Relaxed surfaces of KLiMgTe2 (I-4m2)

Miller indices refer to the conventional cell with roughly a = 4.6 Å, c = 14.1 Å. A slab's termination, or an adsorbate's site, needn't be the most stable one. Unless it was free, the lattice is the bulk crystal's, which may come from another functional.

A (001) slab (4 K, 4 Li, 4 Mg and 8 Te atoms), relaxed in r2SCAN+rVV10:
20
Lattice="6.3902 0 0 0 6.3902 0 0 0 30.4539" pbc="T T F"
K 0 0 8.455
Te 3.195 0 9.851
Te 0 3.195 9.851
Li 1.614 1.614 11.497
Mg 4.756 1.635 11.494
Mg 1.635 4.756 11.494
Li 4.776 4.776 11.497
Te 0 0 13.094
Te 3.195 3.195 13.196
K 3.195 0 15.227
K 0 3.195 15.227
Te 0 0 17.258
Te 3.195 3.195 17.359
Mg 1.56 1.56 18.96
Li 4.809 1.581 18.957
Li 1.581 4.809 18.957
Mg 4.83 4.83 18.96
Te 3.195 0 20.602
Te 0 3.195 20.602
K 3.195 3.195 21.999

A (001) slab (6 K, 6 Li, 6 Mg and 12 Te atoms), relaxed in r2SCAN+rVV10 with the first 12 atoms held:
30
Lattice="6.3902 0 0 0 6.3902 0 0 0 37.9009" pbc="T T F"
K 3.195 0 15.227
K 0 3.195 15.227
Te 0 0 17.281
Te 3.195 3.195 17.281
Mg 1.598 1.598 18.95
Li 4.793 1.598 18.95
Li 1.598 4.793 18.95
Mg 4.793 4.793 18.95
Te 3.195 0 20.62
Te 0 3.195 20.62
K 0 0 22.674
K 3.195 3.195 22.674
K 0 0 8.45
Te 3.195 0 9.848
Te 0 3.195 9.848
Li 1.614 1.614 11.491
Mg 4.756 1.634 11.488
Mg 1.634 4.756 11.488
Li 4.776 4.776 11.491
Te 0 0 13.095
Te 3.195 3.195 13.183
Te 3.195 0 24.718
Te 0 3.195 24.806
Li 1.614 1.581 26.41
Mg 4.756 1.561 26.413
Mg 1.634 4.829 26.413
Li 4.776 4.809 26.41
Te 0 0 28.053
Te 3.195 3.195 28.053
K 0 3.195 29.451
